Relaxed structures: P-62m TaN(10-11) on Im-3m Mo(110)

3 cells of TaN(10-11) on 12 of Mo(110), with [1-10-1] along [2-21]; the film is strained by +1.9% and −1.0% in the plane and +0.0% along its normal. The learned potential PET-MAD placed the film on the substrate, for up to three pairs of terminations. DFT then relaxed up to 6 Å on each side of the interface, with the rest of the substrate held and the rest of the film rigid, and the same atoms of each slab alone.

The strained slab of P-62m TaN(10-11) alone (45 N and 45 Ta atoms), relaxed in r2SCAN+rVV10:
90
Lattice="-5.4539 7.713 0 -5.4539 -7.713 0 0 0 25.6" pbc="T T F"
N -3.702 -5.227 7.088
N -3.702 -0.085 7.088
N -3.702 5.057 7.087
Ta -5.35 -6.167 7.642
Ta -5.35 -1.024 7.642
Ta -5.35 4.117 7.642
N -7.484 -0.469 7.908
N -2.03 2.103 7.908
N -7.484 4.673 7.908
Ta -7.647 -3.609 7.964
Ta -2.193 -1.038 7.964
Ta -7.647 1.533 7.964
Ta -4.082 -3.589 8.299
Ta -9.536 -1.018 8.299
Ta -4.083 1.553 8.299
N -6.063 -2.64 8.889
N -0.609 -0.069 8.889
N -6.063 2.502 8.889
N -5.187 -5.193 9.427
N -5.187 -0.051 9.427
N -5.187 5.091 9.427
Ta -7.055 -1.051 9.948
Ta -1.601 1.52 9.948
Ta -7.055 4.091 9.948
N -3.685 -3.084 10.364
Ta -3.675 -1.057 10.371
N -9.139 -0.513 10.364
Ta -9.129 1.514 10.371
N -3.685 2.058 10.364
Ta -3.675 4.085 10.371
Ta -5.758 -3.624 10.758
Ta -5.758 1.518 10.758
Ta -5.758 6.66 10.758
N -7.62 -2.626 11.319
N -2.166 -0.055 11.319
N -7.62 2.516 11.319
N -6.782 -5.196 11.851
N -6.782 -0.054 11.851
N -6.782 5.088 11.851
Ta -3.197 -3.628 12.387
Ta -8.651 -1.057 12.387
Ta -3.197 1.514 12.387
Ta -5.27 -6.184 12.801
N -5.297 -3.06 12.796
Ta -5.27 -1.042 12.801
N -5.297 2.082 12.796
Ta -5.27 4.1 12.801
N -5.297 7.224 12.796
Ta -7.361 -3.628 13.202
Ta -1.907 -1.057 13.202
Ta -7.361 1.514 13.202
N -3.77 -5.199 13.754
N -3.77 -0.057 13.754
N -3.77 5.085 13.754
N -2.931 -2.634 14.281
N -8.385 -0.063 14.281
N -2.931 2.508 14.281
Ta -4.788 -3.622 14.842
Ta -4.788 1.52 14.842
Ta -4.788 6.662 14.842
N -6.872 -3.077 15.236
N -1.418 -0.505 15.236
N -6.872 2.065 15.236
Ta -6.9 -1.054 15.253
Ta -1.446 1.517 15.253
Ta -6.9 4.088 15.253
Ta -3.493 -1.058 15.646
Ta -8.947 1.513 15.646
Ta -3.494 4.084 15.646
N -5.355 -5.209 16.169
N -5.355 -0.067 16.169
N -5.355 5.075 16.169
N -4.487 -2.67 16.753
N -9.941 -0.099 16.753
N -4.487 2.473 16.753
Ta -6.501 -3.603 17.273
Ta -1.047 -1.032 17.273
Ta -6.501 1.539 17.273
Ta -2.875 -3.617 17.661
N -8.544 -3.032 17.746
Ta -8.329 -1.046 17.661
N -3.091 -0.461 17.746
Ta -2.875 1.525 17.661
N -8.544 2.11 17.746
Ta -5.184 -6.171 17.939
Ta -5.184 -1.029 17.939
Ta -5.184 4.113 17.939
N -6.82 -5.232 18.544
N -6.82 -0.09 18.544
N -6.82 5.053 18.544
